Relaxed point defects in CuAsSe (Pbcn)

Each is one defect in a periodic cell, named by the atoms that it adds and removes. Nearby atoms may have rearranged, and its site needn't be the most stable one. Unless it was free, the lattice is the bulk crystal's, which may come from another functional.

Cu in place of one Se atom (As48Cu49Se47, charge -3), loosely relaxed in HSE06:
144
Lattice="0 -13.5713 0 11.7849 -6.7857 0 0 0 19.2654" pbc="T T T"
Se 3.934 -15.611 0.221
Se 1.921 -12.197 0.221
As 5.736 -12.356 0.316
Se 3.995 -8.854 0.256
Se 1.979 -5.467 0.283
As 5.752 -5.549 0.299
As 0.229 -2.171 0.294
As 0.224 -9.02 0.437
Cu 10.014 -19.261 0.58
Cu 7.935 -16.001 0.596
Cu 9.855 -12.62 0.636
Cu 7.952 -9.192 0.588
Cu 3.94 -15.679 2.626
Cu 1.937 -12.265 2.6
Cu 3.918 -8.892 2.651
Cu 1.932 -5.506 2.685
As 6.074 -12.561 2.801
As 11.626 -9.163 2.772
As 6.087 -5.759 2.774
As 11.592 -15.859 2.875
Se 7.851 -16.023 3.005
Se 7.832 -9.262 2.992
Se 9.877 -5.845 2.995
Se 9.877 -12.634 3.051
Se 3.932 -13.395 3.437
Se 3.953 -6.608 3.448
As 0.181 -13.615 3.53
As 5.71 -10.226 3.543
Se 1.922 -9.998 3.474
As 5.74 -3.431 3.532
Se 1.947 -3.215 3.481
Cu 7.875 -6.979 3.719
As 0.178 -6.802 3.718
Cu 9.85 -17.139 3.823
Cu 7.867 -13.75 3.822
Cu 9.839 -10.349 3.798
Cu 3.894 -13.756 5.815
Cu 1.929 -10.36 5.844
Cu 3.876 -6.975 5.825
Cu 1.952 -3.641 5.863
As 6.047 -17.019 6.06
As 6.015 -10.231 6.08
As 11.624 -6.86 6.057
Se 7.766 -6.658 6.104
Se 9.804 -16.771 6.213
As 11.59 -13.585 6.199
Se 7.775 -13.399 6.222
Se 9.819 -10.011 6.176
Se 3.951 -2.468 6.612
Se 1.923 -12.637 6.655
Se 3.928 -9.24 6.666
Cu 9.791 -19.114 6.81
Se 1.927 -5.881 6.777
As 5.675 -5.789 6.817
As 5.643 -12.552 6.873
As 0.157 -9.167 6.896
As 0.169 -2.407 6.854
Cu 7.803 -15.685 7.025
Cu 9.769 -12.273 7.026
Cu 7.808 -8.913 6.966
Cu 3.896 -2.479 9.004
Cu 1.945 -12.594 9.069
Cu 3.819 -9.257 9.062
Se 9.722 -19.131 9.208
Cu 1.963 -5.977 9.201
As 11.577 -9.015 9.328
Se 7.752 -8.932 9.344
As 6.05 -5.623 9.3
As 11.545 -15.862 9.371
Se 7.771 -15.654 9.42
As 5.952 -12.344 9.377
Se 9.791 -12.274 9.413
Se 1.95 -1.333 9.821
Se 3.927 -4.718 9.869
As 5.641 -14.751 10.009
As 0.044 -11.492 9.986
As 5.66 -8.006 9.989
As 0.156 -4.634 10.012
Se 3.845 -11.448 10.065
Se 1.881 -8.211 10.083
Cu 7.864 -17.947 10.227
Cu 9.764 -14.54 10.231
Cu 9.709 -7.757 10.191
Cu 7.819 -11.157 10.255
Cu 1.966 -1.288 12.229
As 11.16 -18.227 12.306
Cu 3.913 -4.662 12.254
As 5.953 -14.492 12.48
As 11.63 -11.355 12.499
Cu 2.235 -8.62 12.536
As 6.097 -7.786 12.464
Se 7.735 -17.84 12.618
Se 9.869 -14.493 12.62
Se 7.797 -11.173 12.636
Cu 3.531 -10.876 12.638
Se 9.717 -7.966 12.565
As 0.027 -0.105 12.958
Se 3.841 -13.548 13.055
Se 3.974 -6.921 13.059
Se 1.936 -3.566 13.066
As 0.285 -6.943 13.203
As 5.628 -3.297 13.212
As 5.727 -10.13 13.255
Cu 7.909 -6.566 13.408
Cu 9.661 -16.698 13.462
Cu 7.848 -13.432 13.47
Cu 1.191 -10.66 13.45
Cu 9.824 -10.18 13.459
Cu 2.722 -9.615 14.839
Cu 3.939 -13.35 15.459
As 11.666 -6.742 15.456
Cu 3.973 -6.648 15.459
Cu 2.044 -3.237 15.451
Se 10.037 -17.16 15.747
As 6.111 -16.897 15.711
As 11.695 -13.602 15.712
As 6.184 -10.135 15.747
As 0.526 -11.242 15.836
Se 7.909 -6.917 15.805
Se 7.925 -13.776 15.85
Se 9.93 -10.318 15.858
Se 1.946 -14.528 16.185
Se 4.049 -11.049 16.268
Se 2.005 -7.774 16.323
Se 4.028 -4.361 16.275
As 0.258 -4.449 16.447
As 5.747 -14.553 16.455
As 5.795 -7.798 16.466
Cu 7.96 -11.492 16.644
Cu 9.941 -7.984 16.608
Cu 7.991 -4.632 16.606
Cu 9.934 -14.938 16.655
Cu 1.987 -14.413 18.597
As 11.661 -17.959 18.74
Cu 3.904 -11.11 18.665
Cu 1.992 -7.75 18.731
Cu 3.919 -4.304 18.667
As 6.102 -14.754 18.933
As 11.649 -11.369 18.924
As 6.128 -7.938 18.945
Se 7.898 -11.47 19.048
Se 9.906 -8.013 19.023
Se 7.922 -4.689 19.025
Se 9.909 -14.857 19.051

Se in place of one Cu atom (As48Cu47Se49, charge -1), relaxed in r2SCAN:
144
Lattice="0 -13.5713 0 11.7849 -6.7857 0 0 0 19.2654" pbc="T T T"
Se 3.87 -15.683 0.224
As 0.156 -8.98 0.241
Se 3.915 -8.904 0.206
As 5.661 -12.396 0.327
As 5.713 -5.574 0.306
Se 1.951 -5.528 0.257
As 0.189 -2.162 0.338
Se 1.861 -12.245 0.363
Cu 7.887 -15.987 0.52
Cu 9.752 -12.57 0.565
Cu 7.884 -9.216 0.577
Cu 9.772 -5.831 0.573
Cu 3.969 -8.546 2.506
Cu 1.943 -5.507 2.641
Cu 3.895 -2.29 2.591
As 11.546 -15.857 2.731
As 6.122 -12.537 2.822
As 11.569 -9.095 2.838
As 6.207 -5.705 2.782
Se 7.914 -15.918 2.914
Se 9.791 -12.436 2.937
Se 7.741 -9.218 2.936
Se 9.884 -5.815 2.956
As 0.274 -13.53 3.513
As 5.372 -10.248 3.517
As 0.09 -6.715 3.489
Se 4.029 -6.416 3.519
As 5.788 -3.374 3.494
Se 1.91 -3.279 3.488
Se 4.165 -13.716 3.611
Se 2.899 -11.474 3.644
Cu 9.834 -17.114 3.72
Cu 9.728 -10.192 3.74
Se 1.921 -9.085 3.742
Cu 7.913 -7.002 3.727
Cu 7.93 -13.677 3.751
Cu 2.153 -10.523 5.839
Cu 3.92 -6.974 5.874
Cu 1.957 -3.599 5.872
Cu 3.926 -13.813 6.023
As 6.014 -10.211 6.024
As 6.091 -16.994 6.062
Se 9.837 -16.868 6.114
As 11.601 -13.636 6.053
Se 7.843 -13.464 6.142
Se 9.804 -10.093 6.142
As 11.617 -6.839 6.053
Se 7.864 -6.689 6.124
Se 1.95 -5.854 6.656
Se 3.941 -2.519 6.691
Se 1.949 -12.712 6.831
As 5.706 -12.563 6.839
As 0.244 -9.239 6.769
Se 3.954 -9.202 6.751
As 5.728 -5.796 6.791
As 0.174 -2.401 6.785
Cu 9.832 -19.132 6.923
Cu 7.879 -15.732 6.942
Cu 9.821 -12.358 6.934
Cu 7.825 -8.966 6.905
Cu 1.999 -5.846 9.048
Cu 3.885 -9.229 9.132
Cu 3.911 -2.474 9.066
Cu 1.99 -12.679 9.201
Se 9.808 -19.098 9.322
As 11.597 -15.808 9.273
Se 7.854 -15.718 9.337
As 6.102 -12.385 9.323
Se 9.814 -12.32 9.33
As 11.596 -9.005 9.283
Se 7.855 -8.94 9.307
As 6.1 -5.61 9.298
As 5.698 -14.801 9.944
Se 3.938 -11.485 9.931
Se 1.954 -8.071 9.929
Se 3.94 -4.714 9.918
As 0.197 -4.613 9.929
As 0.188 -11.411 9.97
As 5.714 -8.018 9.953
Se 1.986 -1.364 9.955
Cu 9.8 -14.567 10.148
Cu 9.792 -7.774 10.141
Cu 7.891 -17.958 10.197
Cu 7.903 -11.163 10.204
Cu 3.935 -11.456 12.317
Cu 1.963 -8.054 12.321
Cu 3.937 -4.67 12.311
Cu 1.967 -1.292 12.341
As 6.08 -14.605 12.442
As 11.598 -11.207 12.43
As 6.091 -7.823 12.449
As 11.59 -18 12.451
Se 9.817 -14.563 12.543
Se 9.814 -7.777 12.541
Se 7.848 -17.954 12.58
Se 7.853 -11.16 12.588
Se 3.936 -13.721 13.121
Se 1.969 -10.323 13.106
Se 3.945 -6.939 13.115
As 0.162 -6.777 13.149
Se 1.972 -3.56 13.13
As 0.167 -13.579 13.155
As 5.721 -10.186 13.177
As 5.722 -3.4 13.172
Cu 9.805 -16.806 13.372
Cu 7.872 -13.427 13.368
Cu 9.816 -10.02 13.381
Cu 7.878 -6.642 13.387
Cu 3.904 -13.415 15.514
Cu 1.978 -10.036 15.493
Cu 3.917 -6.632 15.504
Cu 1.972 -3.233 15.514
As 6.067 -16.963 15.724
As 11.605 -13.56 15.702
As 6.058 -10.176 15.73
As 11.599 -6.786 15.697
Se 9.825 -17.085 15.76
Se 7.847 -13.706 15.755
Se 9.821 -10.318 15.77
Se 7.868 -6.923 15.77
Se 1.938 -14.542 16.311
Se 3.917 -11.166 16.333
Se 1.946 -7.765 16.277
Se 3.924 -4.38 16.305
As 5.696 -14.603 16.438
As 0.178 -11.204 16.414
As 5.709 -7.81 16.434
As 0.18 -4.407 16.453
Cu 9.809 -14.817 16.558
Cu 7.849 -11.45 16.575
Cu 9.823 -8.053 16.584
Cu 7.869 -4.658 16.566
Cu 1.954 -14.44 18.701
Cu 3.818 -11.21 18.732
Cu 1.971 -7.765 18.659
Cu 3.891 -4.371 18.7
As 11.558 -18.187 18.888
As 6.065 -14.781 18.932
Se 9.799 -14.799 18.946
As 6.105 -7.982 18.923
Se 7.817 -11.448 18.961
As 11.579 -11.37 18.952
Se 9.813 -8.068 18.969
Se 7.876 -4.66 18.957

Se in place of one Cu atom (As48Cu47Se49, charge +1), relaxed in r2SCAN:
144
Lattice="0 -13.5713 0 11.7849 -6.7857 0 0 0 19.2654" pbc="T T T"
As 0.1 -8.859 0.246
Se 3.964 -8.845 0.239
Se 3.911 -15.673 0.296
As 5.693 -12.354 0.34
Se 1.957 -12.309 0.328
Se 1.966 -5.488 0.296
As 5.717 -5.55 0.32
As 0.191 -2.194 0.325
Cu 7.887 -15.971 0.558
Cu 9.764 -12.575 0.57
Cu 7.895 -9.191 0.572
Cu 9.794 -5.805 0.585
Cu 4.113 -8.715 2.625
As 11.485 -15.794 2.694
Cu 3.937 -15.701 2.687
Cu 1.956 -5.477 2.688
As 6.085 -12.512 2.833
Cu 1.972 -12.257 2.786
As 11.582 -9.195 2.803
As 6.116 -5.714 2.814
Se 7.892 -15.953 2.948
Se 1.956 -9.762 2.896
Se 9.791 -12.549 2.951
Se 7.835 -9.17 2.961
Se 9.856 -5.79 2.971
Se 3.952 -13.45 3.499
As 0.137 -6.709 3.543
Se 3.952 -6.537 3.515
As 5.759 -3.368 3.537
Se 1.954 -3.223 3.503
As 0.164 -13.611 3.569
As 5.702 -10.155 3.582
Cu 9.853 -17.096 3.77
Cu 7.859 -13.709 3.77
Cu 9.779 -10.308 3.765
Cu 7.886 -6.918 3.765
Se 1.731 -11.08 4.975
Cu 3.968 -13.828 5.871
Cu 3.937 -6.965 5.888
Cu 1.986 -3.588 5.88
As 6.119 -17.002 6.08
As 11.639 -13.643 6.096
As 6.05 -10.141 6.134
As 11.605 -6.874 6.132
Se 9.86 -16.829 6.153
Se 7.825 -13.448 6.154
Se 9.8 -10.14 6.154
Se 7.884 -6.682 6.156
Se 3.952 -9.192 6.707
Se 1.971 -5.833 6.69
Se 3.982 -2.498 6.682
As 5.685 -12.547 6.829
As 0.279 -9.251 6.806
As 5.738 -5.795 6.816
As 0.156 -2.453 6.81
Se 1.986 -12.92 6.873
Cu 9.841 -19.095 6.956
Cu 7.889 -15.708 6.959
Cu 9.831 -12.391 6.952
Cu 7.897 -8.937 6.963
Cu 3.908 -9.216 9.063
Cu 1.997 -5.852 9.073
Cu 3.905 -2.472 9.064
Cu 1.997 -12.633 9.24
As 11.596 -15.769 9.323
Se 7.851 -15.701 9.35
As 6.077 -12.376 9.316
Se 9.819 -12.328 9.343
As 11.582 -9.004 9.31
As 6.099 -5.598 9.318
Se 9.816 -19.093 9.354
Se 7.868 -8.929 9.352
Se 1.973 -8.075 9.945
Se 3.935 -4.706 9.928
As 5.69 -14.797 9.961
As 0.177 -11.371 10.019
Se 3.937 -11.447 9.967
As 5.712 -8.016 9.971
As 0.196 -4.617 9.964
Se 1.98 -1.343 9.951
Cu 7.894 -17.942 10.211
Cu 9.778 -14.556 10.215
Cu 7.894 -11.176 10.205
Cu 9.791 -7.761 10.203
Cu 1.982 -8.064 12.328
Cu 3.95 -4.669 12.317
Cu 1.971 -1.292 12.336
Cu 3.946 -11.446 12.358
As 11.608 -17.988 12.498
As 6.075 -14.598 12.453
As 11.608 -11.204 12.457
As 6.096 -7.81 12.467
Se 7.855 -17.942 12.593
Se 9.822 -14.552 12.592
Se 7.863 -11.154 12.589
Se 9.832 -7.764 12.589
Se 3.933 -13.718 13.13
Se 1.984 -10.313 13.149
Se 3.95 -6.929 13.132
Se 1.987 -3.553 13.13
As 0.184 -13.571 13.197
As 5.738 -10.176 13.203
As 0.184 -6.781 13.163
As 5.73 -3.397 13.194
Cu 9.806 -16.797 13.393
Cu 7.86 -13.413 13.382
Cu 9.819 -10.017 13.392
Cu 7.885 -6.631 13.4
Cu 3.916 -13.389 15.514
Cu 1.995 -10.01 15.533
Cu 3.929 -6.598 15.514
Cu 1.98 -3.219 15.505
As 6.075 -16.945 15.741
As 11.621 -13.556 15.701
As 6.073 -10.154 15.747
As 11.62 -6.773 15.739
Se 9.842 -17.101 15.78
Se 7.835 -13.677 15.755
Se 9.835 -10.304 15.779
Se 7.889 -6.906 15.778
Se 1.964 -14.535 16.324
Se 1.967 -7.741 16.307
Se 3.931 -4.353 16.325
Se 3.936 -11.15 16.356
As 5.728 -7.777 16.436
As 0.191 -4.404 16.446
Cu 9.8 -14.812 16.492
As 5.698 -14.582 16.452
As 0.202 -11.185 16.472
Cu 7.872 -11.43 16.581
Cu 9.833 -8.047 16.592
Cu 7.877 -4.649 16.583
Cu 1.986 -14.525 18.703
Cu 1.996 -7.721 18.689
Cu 3.9 -4.339 18.715
Cu 3.881 -11.125 18.753
Se 9.736 -14.772 18.872
As 11.588 -11.385 18.941
As 6.128 -7.942 18.912
As 11.589 -18.138 18.971
As 6.077 -14.757 18.951
Se 7.848 -11.42 18.971
Se 9.829 -8.046 18.987
Se 7.884 -4.638 18.976

Se in place of one Cu atom (As48Cu47Se49, charge -3), loosely relaxed in r2SCAN:
144
Lattice="0 -13.5713 0 11.7849 -6.7857 0 0 0 19.2654" pbc="T T T"
Se 1.981 -12.438 0.15
Se 3.983 -8.863 0.233
Se 1.984 -5.554 0.208
Se 3.945 -15.725 0.313
As 5.677 -12.374 0.334
As 5.727 -5.592 0.324
As 0.2 -2.24 0.349
Cu 9.74 -12.637 0.471
As 0.174 -8.994 0.494
Cu 7.914 -15.992 0.57
Cu 7.899 -9.225 0.567
Cu 9.835 -5.8 0.576
Se 2.024 -10.12 2.534
Cu 1.995 -12.494 2.578
Cu 2.003 -5.462 2.585
Cu 3.941 -15.658 2.702
Cu 4.02 -8.836 2.67
As 6.087 -12.505 2.836
Se 9.74 -12.477 2.84
As 11.609 -9.138 2.848
As 6.083 -5.736 2.835
Se 7.843 -9.135 2.942
Se 7.88 -15.946 2.951
Se 9.859 -5.756 2.967
As 11.729 -15.897 3.22
As 0.132 -6.588 3.435
Se 3.947 -13.424 3.541
Se 3.904 -6.612 3.49
As 5.729 -3.361 3.546
Se 1.98 -3.234 3.489
As 0.189 -13.553 3.587
As 5.731 -10.147 3.583
Cu 9.792 -17.088 3.832
Cu 7.882 -13.693 3.76
Cu 9.78 -10.266 3.755
Cu 7.896 -6.886 3.764
Se 1.313 -9.229 5.333
As 11.473 -12.966 5.778
Cu 3.842 -7.007 5.885
Cu 1.987 -3.483 5.885
Cu 3.844 -13.597 5.963
As 6.008 -16.915 6.104
As 6.185 -10.13 6.15
Se 9.778 -9.807 6.124
As 11.661 -20.279 6.167
Se 9.724 -16.751 6.194
Se 7.853 -13.401 6.156
Se 7.837 -6.518 6.154
Se 1.934 -5.728 6.678
Se 3.908 -2.313 6.691
Se 1.929 -12.452 6.751
As 5.718 -12.494 6.825
Se 4.09 -9.229 6.753
As 5.635 -5.737 6.803
As 0.198 -2.304 6.819
As 11.535 -15.23 6.854
Cu 9.852 -19.008 7.022
Cu 7.781 -15.657 6.963
Cu 9.639 -12.028 6.995
Cu 7.873 -8.723 7.037
Cu 2.01 -12.734 9.104
Cu 3.898 -9.273 9.111
Cu 1.962 -5.941 9.061
Cu 3.896 -2.502 9.064
As 6.088 -12.418 9.324
Se 9.819 -12.419 9.341
As 11.592 -9.029 9.317
As 6.084 -5.624 9.302
Se 9.849 -19.127 9.414
As 11.643 -16.101 9.351
Se 7.865 -15.725 9.355
Se 7.858 -8.957 9.395
Se 3.931 -11.526 9.936
Se 1.94 -8.168 9.943
As 0.187 -4.667 9.935
Se 3.914 -4.748 9.915
As 5.7 -14.842 9.956
As 5.692 -8.04 9.978
Se 1.985 -1.387 9.979
Cu 7.894 -17.98 10.198
Cu 9.915 -14.725 10.177
As 0.263 -11.544 10.163
Cu 7.916 -11.235 10.195
Cu 9.802 -7.802 10.214
Cu 3.936 -11.497 12.32
Cu 1.977 -8.122 12.323
Cu 3.962 -4.73 12.31
As 6.088 -14.648 12.449
As 11.604 -11.285 12.435
Cu 1.976 -1.355 12.38
As 6.103 -7.858 12.465
As 11.6 -18.158 12.56
Se 7.861 -17.993 12.586
Se 9.822 -14.612 12.584
Se 7.858 -11.215 12.584
Se 9.84 -7.838 12.61
Se 3.947 -13.765 13.132
Se 1.973 -10.392 13.136
Se 3.951 -6.99 13.131
Se 1.986 -3.64 13.127
As 5.726 -10.223 13.17
As 0.18 -6.852 13.155
As 5.735 -3.444 13.182
As 0.193 -0.113 13.311
Cu 9.834 -16.873 13.384
Cu 7.879 -13.473 13.384
Cu 9.825 -10.099 13.386
Cu 7.896 -6.683 13.395
Cu 3.928 -13.448 15.519
Cu 1.982 -10.085 15.515
Cu 3.928 -6.678 15.511
Cu 1.988 -3.339 15.5
As 6.087 -16.999 15.734
As 11.624 -13.625 15.714
As 6.09 -10.21 15.713
Se 9.862 -17.146 15.78
Se 7.86 -13.753 15.763
Se 9.836 -10.354 15.782
Se 7.904 -6.944 15.781
As 11.629 -6.888 15.809
Se 1.997 -14.651 16.305
Se 3.951 -11.198 16.322
Se 1.968 -7.814 16.304
Se 3.955 -4.428 16.326
As 5.742 -7.837 16.425
As 5.708 -14.642 16.459
As 0.21 -11.261 16.486
As 0.189 -4.474 16.457
Cu 9.829 -14.866 16.555
Cu 7.869 -11.497 16.569
Cu 7.894 -4.68 16.593
Cu 9.81 -8.113 16.655
Cu 2.008 -14.691 18.667
Cu 3.888 -11.134 18.715
Cu 1.92 -7.851 18.687
Cu 3.925 -4.376 18.711
Se 9.804 -14.866 18.918
As 11.589 -11.435 18.942
As 6.14 -7.981 18.9
As 11.634 -18.148 18.963
As 6.105 -14.785 18.962
Se 7.828 -11.435 18.95
Se 9.84 -8.075 19.039
Se 7.895 -4.662 18.988

Se in place of one Cu atom (As48Cu47Se49, charge -2, atomic moments summing to 0.7 μB), loosely relaxed in r2SCAN:
144
Lattice="0 -13.5713 0 11.7849 -6.7857 0 0 0 19.2654" pbc="T T T"
Se 3.879 -15.68 0.295
As 5.654 -12.393 0.284
Se 1.91 -12.298 0.29
As 0.136 -8.96 0.307
Se 3.858 -8.919 0.287
As 5.647 -5.599 0.33
Se 1.927 -5.522 0.288
As 0.16 -2.191 0.336
Cu 7.836 -16.007 0.544
Cu 7.864 -9.206 0.48
Cu 9.752 -12.609 0.577
Cu 9.756 -5.824 0.556
Cu 3.866 -15.659 2.699
Cu 1.903 -12.249 2.695
Cu 3.788 -8.943 2.689
Cu 1.919 -5.549 2.694
As 11.521 -15.945 2.79
As 6.034 -12.555 2.757
As 11.541 -9.146 2.83
As 6.01 -5.769 2.837
Se 7.779 -15.976 2.921
Se 7.805 -9.162 2.862
Se 9.792 -5.804 2.931
Se 9.777 -12.572 2.96
Se 3.868 -13.395 3.488
As 5.659 -10.207 3.45
Se 1.811 -10.018 3.52
Se 3.863 -6.68 3.533
As 5.648 -3.395 3.547
Se 1.91 -3.263 3.469
As 0.129 -13.565 3.557
As 0.115 -6.788 3.559
Cu 9.716 -17.107 3.747
Cu 7.829 -6.933 3.738
Cu 7.813 -13.721 3.761
Cu 9.72 -10.304 3.764
As 6.72 -10.644 5.716
Cu 3.824 -13.68 5.908
Cu 3.813 -7.152 5.94
Cu 1.972 -3.518 5.856
As 6.008 -16.973 6.084
Se 9.759 -16.885 6.097
As 11.642 -13.6 6.122
As 11.581 -6.819 6.108
Se 7.852 -6.547 6.103
Se 7.906 -13.649 6.166
Se 9.827 -10.047 6.171
Se 1.857 -12.531 6.605
Se 2.832 -9.272 6.676
Se 1.944 -5.727 6.675
Se 3.895 -2.376 6.679
As 5.763 -12.671 6.769
As 0.379 -9.194 6.765
As 5.637 -5.767 6.789
As 0.199 -2.37 6.813
Cu 9.814 -19.073 6.944
Cu 9.8 -12.355 6.932
Se 5.5 -8.931 6.86
Cu 7.852 -15.87 6.987
Cu 7.983 -8.757 7.037
Cu 3.822 -9.215 8.889
Cu 1.998 -12.639 8.972
Cu 2.008 -5.822 9.059
Cu 3.894 -2.414 9.059
As 11.668 -15.743 9.249
Se 9.844 -19.063 9.338
As 6.103 -12.379 9.256
Se 9.816 -12.31 9.333
As 11.599 -8.98 9.302
As 6.088 -5.585 9.291
Se 7.862 -15.719 9.361
Se 7.905 -8.882 9.452
Se 3.937 -11.458 9.825
As 5.706 -14.779 9.942
As 0.239 -11.368 9.925
As 5.675 -8.008 9.947
Se 3.942 -4.655 9.917
As 0.202 -4.599 9.935
Se 1.974 -1.268 9.928
Se 1.985 -8.019 10.003
Cu 9.829 -14.564 10.135
Cu 7.901 -17.959 10.205
Cu 7.892 -11.165 10.185
Cu 9.838 -7.714 10.208
Cu 3.939 -11.445 12.218
Cu 3.921 -4.662 12.307
Cu 1.974 -1.27 12.321
As 11.613 -17.989 12.42
As 6.079 -14.608 12.437
As 11.592 -11.226 12.427
Cu 1.966 -8.057 12.37
As 6.085 -7.812 12.441
Se 9.814 -14.568 12.54
Se 7.84 -17.961 12.588
Se 7.837 -11.179 12.578
Se 9.833 -7.767 12.59
Se 3.942 -13.693 13.102
Se 1.988 -10.341 13.113
As 5.708 -10.186 13.144
Se 3.945 -6.921 13.127
Se 1.957 -3.538 13.116
As 0.182 -13.559 13.165
As 0.159 -6.791 13.169
As 5.71 -3.403 13.173
Cu 9.81 -16.821 13.358
Cu 7.871 -13.441 13.38
Cu 9.804 -10.038 13.353
Cu 7.871 -6.645 13.401
Cu 3.892 -13.427 15.496
Cu 1.953 -10.034 15.496
Cu 3.886 -6.628 15.511
Cu 1.944 -3.254 15.501
As 6.038 -16.976 15.722
As 11.578 -13.574 15.722
As 6.04 -10.179 15.705
As 11.599 -6.783 15.704
Se 9.802 -17.106 15.757
Se 7.832 -13.718 15.768
Se 9.806 -10.328 15.752
Se 7.833 -6.935 15.781
Se 1.932 -14.561 16.311
Se 3.902 -11.172 16.302
Se 1.924 -7.771 16.303
Se 3.895 -4.38 16.33
As 5.673 -14.618 16.424
As 0.161 -11.202 16.439
As 5.666 -7.824 16.44
As 0.156 -4.428 16.452
Cu 9.789 -14.84 16.573
Cu 7.832 -11.45 16.563
Cu 9.812 -8.06 16.552
Cu 7.836 -4.666 16.579
Cu 1.954 -14.539 18.697
Cu 3.845 -11.156 18.694
Cu 1.949 -7.762 18.688
Cu 3.856 -4.35 18.726
As 11.548 -18.163 18.929
As 6.047 -14.787 18.914
Se 9.809 -8.056 18.941
As 6.03 -7.999 18.934
Se 9.767 -14.844 18.959
Se 7.833 -11.465 18.956
As 11.555 -11.388 18.952
Se 7.822 -4.682 18.974

Se in place of one Cu atom (As48Cu47Se49, atomic moments summing to 0.8 μB), relaxed in r2SCAN:
144
Lattice="0 -13.5713 0 11.7849 -6.7857 0 0 0 19.2654" pbc="T T T"
As 0.1 -8.86 0.247
Se 3.963 -8.847 0.244
Se 3.907 -15.675 0.296
As 5.694 -12.353 0.34
Se 1.957 -12.313 0.322
As 5.716 -5.552 0.323
Se 1.964 -5.493 0.3
As 0.189 -2.196 0.326
Cu 7.884 -15.97 0.561
Cu 9.767 -12.578 0.571
Cu 7.893 -9.19 0.572
Cu 9.794 -5.805 0.585
Cu 4.108 -8.715 2.631
As 11.489 -15.789 2.697
Cu 3.94 -15.709 2.687
Cu 1.952 -5.48 2.691
As 6.09 -12.508 2.832
Cu 1.984 -12.282 2.78
As 11.577 -9.195 2.802
As 6.118 -5.714 2.817
Se 1.953 -9.768 2.886
Se 7.892 -15.95 2.952
Se 9.792 -12.548 2.954
Se 7.833 -9.166 2.961
Se 9.861 -5.782 2.971
Se 3.967 -13.462 3.496
Se 3.952 -6.535 3.519
As 5.76 -3.371 3.541
Se 1.952 -3.225 3.502
As 0.168 -13.616 3.57
As 5.701 -10.153 3.583
As 0.136 -6.709 3.556
Cu 9.857 -17.088 3.773
Cu 7.86 -13.707 3.77
Cu 9.774 -10.305 3.768
Cu 7.892 -6.913 3.764
Se 1.751 -11.099 4.967
Cu 3.969 -13.818 5.872
Cu 3.938 -6.969 5.893
Cu 1.982 -3.583 5.881
As 6.114 -17 6.085
As 11.634 -13.635 6.11
As 6.053 -10.142 6.137
As 11.604 -6.873 6.134
Se 9.867 -16.827 6.159
Se 7.824 -13.452 6.155
Se 9.8 -10.133 6.157
Se 7.882 -6.677 6.156
Se 3.953 -9.195 6.705
Se 1.974 -5.829 6.686
Se 3.977 -2.489 6.68
As 5.687 -12.543 6.829
As 0.284 -9.236 6.821
As 5.736 -5.791 6.817
As 0.157 -2.446 6.812
Se 1.984 -12.909 6.869
Cu 9.84 -19.094 6.956
Cu 7.889 -15.714 6.959
Cu 9.822 -12.388 6.953
Cu 7.895 -8.931 6.963
Cu 3.904 -9.208 9.062
Cu 2 -5.848 9.072
Cu 3.906 -2.467 9.063
Cu 1.996 -12.636 9.239
As 11.588 -15.769 9.331
As 6.079 -12.379 9.319
Se 9.815 -12.325 9.348
As 11.582 -9.005 9.314
As 6.098 -5.602 9.32
Se 9.816 -19.095 9.355
Se 7.852 -15.706 9.352
Se 7.867 -8.932 9.353
Se 1.971 -8.074 9.941
Se 3.938 -4.7 9.926
As 5.693 -14.798 9.958
As 0.182 -11.374 10.005
Se 3.939 -11.444 9.954
As 5.712 -8.014 9.967
As 0.198 -4.615 9.956
Se 1.982 -1.343 9.952
Cu 7.893 -17.947 10.211
Cu 9.777 -14.556 10.215
Cu 7.892 -11.176 10.208
Cu 9.792 -7.765 10.201
Cu 3.948 -11.444 12.345
Cu 1.983 -8.057 12.327
Cu 3.952 -4.666 12.316
Cu 1.972 -1.287 12.341
As 11.604 -17.986 12.485
As 6.078 -14.598 12.452
As 11.606 -11.207 12.452
As 6.095 -7.813 12.465
Se 7.853 -17.944 12.595
Se 9.82 -14.553 12.597
Se 7.86 -11.154 12.593
Se 9.83 -7.766 12.591
Se 3.938 -13.714 13.13
Se 1.983 -10.315 13.138
Se 3.952 -6.926 13.131
Se 1.985 -3.553 13.128
As 0.183 -13.567 13.188
As 5.736 -10.175 13.199
As 0.184 -6.78 13.158
As 5.73 -3.393 13.191
Cu 9.806 -16.802 13.393
Cu 7.861 -13.413 13.381
Cu 9.821 -10.021 13.392
Cu 7.882 -6.634 13.399
Cu 3.916 -13.389 15.515
Cu 1.99 -10.014 15.523
Cu 3.926 -6.602 15.514
Cu 1.982 -3.227 15.506
As 6.075 -16.945 15.742
As 11.621 -13.556 15.699
As 6.077 -10.153 15.747
As 11.621 -6.771 15.734
Se 9.842 -17.097 15.781
Se 7.83 -13.679 15.757
Se 9.839 -10.304 15.781
Se 7.887 -6.908 15.78
Se 1.962 -14.539 16.316
Se 1.964 -7.746 16.306
Se 3.933 -4.356 16.33
Se 3.935 -11.146 16.352
As 5.723 -7.779 16.436
As 0.194 -4.409 16.448
Cu 9.799 -14.807 16.489
As 5.693 -14.585 16.456
As 0.201 -11.185 16.473
Cu 7.872 -11.43 16.581
Cu 9.836 -8.045 16.591
Cu 7.876 -4.649 16.581
Cu 1.982 -14.53 18.697
Cu 1.996 -7.725 18.688
Cu 3.898 -4.342 18.721
Cu 3.882 -11.126 18.75
Se 9.736 -14.775 18.871
As 11.587 -11.387 18.942
As 6.126 -7.944 18.913
As 11.589 -18.138 18.971
As 6.075 -14.756 18.956
Se 7.851 -11.42 18.974
Se 9.828 -8.046 18.986
Se 7.883 -4.637 18.977
